Relaxed crystal structures

Ti5CdB8 (P-6m2), relaxed in r2SCAN:
{"group": "P-6m2", "cell": {"a": 3.03, "c": 17.688}, "sites": [["Ti", "1a", 0, 0, 0], ["Ti", "2g", 0, 0, 0.1823], ["Ti", "2g", 0, 0, 0.3604], ["B", "2h", "1/3", "2/3", 0.091], ["B", "2i", "2/3", "1/3", 0.0911], ["B", "2h", "1/3", "2/3", 0.2735], ["B", "2i", "2/3", "1/3", 0.2742], ["Cd", "1d", "1/3", "2/3", 0.5]]}

Ti5ZnB8 (P-6m2), relaxed in r2SCAN:
{"group": "P-6m2", "cell": {"a": 3.018, "c": 17.288}, "sites": [["Ti", "1a", 0, 0, 0], ["Ti", "2g", 0, 0, 0.1868], ["Ti", "2g", 0, 0, 0.3701], ["B", "2h", "1/3", "2/3", 0.0933], ["B", "2i", "2/3", "1/3", 0.0934], ["B", "2h", "1/3", "2/3", 0.2804], ["B", "2i", "2/3", "1/3", 0.2813], ["Zn", "1d", "1/3", "2/3", 0.5]]}

Ti5HgB8 (P-6m2), relaxed in r2SCAN:
{"group": "P-6m2", "cell": {"a": 3.036, "c": 17.521}, "sites": [["Ti", "1a", 0, 0, 0], ["Ti", "2g", 0, 0, 0.1839], ["Ti", "2g", 0, 0, 0.3636], ["B", "2h", "1/3", "2/3", 0.0918], ["B", "2i", "2/3", "1/3", 0.0919], ["B", "2h", "1/3", "2/3", 0.2759], ["B", "2i", "2/3", "1/3", 0.2767], ["Hg", "1d", "1/3", "2/3", 0.5]]}

Ti5HgB8 (R-3m), relaxed in r2SCAN:
{"group": "R-3m", "cell": {"a": 3.036, "c": 52.523}, "sites": [["Ti", "3a", 0, 0, 0], ["Ti", "6c", 0, 0, 0.0614], ["Ti", "6c", 0, 0, 0.1213], ["B", "6c", 0, 0, 0.364], ["B", "6c", 0, 0, 0.3027], ["B", "6c", 0, 0, 0.4254], ["B", "6c", 0, 0, 0.241], ["Hg", "3b", 0, 0, 0.5]]}

Ti4PdB6 (P-6m2), relaxed in r2SCAN:
{"group": "P-6m2", "cell": {"a": 3.012, "c": 13.856}, "sites": [["Ti", "2g", 0, 0, 0.1171], ["Ti", "2g", 0, 0, 0.3476], ["B", "1c", "1/3", "2/3", 0], ["B", "1e", "2/3", "1/3", 0], ["B", "2h", "1/3", "2/3", 0.2335], ["B", "2i", "2/3", "1/3", 0.2347], ["Pd", "1d", "1/3", "2/3", 0.5]]}

Ti6HgB8C (R3m), relaxed in r2SCAN:
{"group": "R3m", "cell": {"a": 3.04, "c": 60.08}, "sites": [["C", "3a", 0, 0, 0], ["Hg", "3a", 0, 0, 0.1667], ["Ti", "3a", 0, 0, 0.3532], ["Ti", "3a", 0, 0, 0.4079], ["Ti", "3a", 0, 0, 0.4603], ["Ti", "3a", 0, 0, 0.5397], ["Ti", "3a", 0, 0, 0.5921], ["Ti", "3a", 0, 0, 0.6469], ["B", "3a", 0, 0, 0.0481], ["B", "3a", 0, 0, 0.1014], ["B", "3a", 0, 0, 0.232], ["B", "3a", 0, 0, 0.2858], ["B", "3a", 0, 0, 0.7142], ["B", "3a", 0, 0, 0.7683], ["B", "3a", 0, 0, 0.8983], ["B", "3a", 0, 0, 0.9519]]}

Ti5HgB8 (Pmmm), relaxed in r2SCAN:
{"group": "Pmmm", "cell": {"a": 3.03, "b": 3.23, "c": 14.153}, "sites": [["Ti", "1a", 0, 0, 0], ["Ti", "2s", 0.5, 0, 0.1859], ["Ti", "2q", 0, 0, 0.3654], ["B", "2t", 0.5, 0.5, 0.0617], ["B", "2r", 0, 0.5, 0.1227], ["B", "2r", 0, 0.5, 0.248], ["B", "2t", 0.5, 0.5, 0.308], ["Hg", "1h", 0.5, 0.5, 0.5]]}

Ti5HgB8 (P-6m2), relaxed in r2SCAN:
{"group": "P-6m2", "cell": {"a": 3.035, "c": 35.037}, "sites": [["B", "1c", "1/3", "2/3", 0], ["B", "1e", "2/3", "1/3", 0], ["Ti", "2g", 0, 0, 0.044], ["Hg", "2i", "2/3", "1/3", 0.1124], ["Ti", "2h", "1/3", "2/3", 0.1804], ["Ti", "2h", "1/3", "2/3", 0.2703], ["Ti", "2h", "1/3", "2/3", 0.3624], ["Ti", "2h", "1/3", "2/3", 0.4541], ["B", "2g", 0, 0, 0.224], ["B", "2i", "2/3", "1/3", 0.2243], ["B", "2g", 0, 0, 0.3163], ["B", "2i", "2/3", "1/3", 0.3164], ["B", "2g", 0, 0, 0.4082], ["B", "2i", "2/3", "1/3", 0.4082], ["B", "1b", 0, 0, 0.5], ["B", "1f", "2/3", "1/3", 0.5]]}
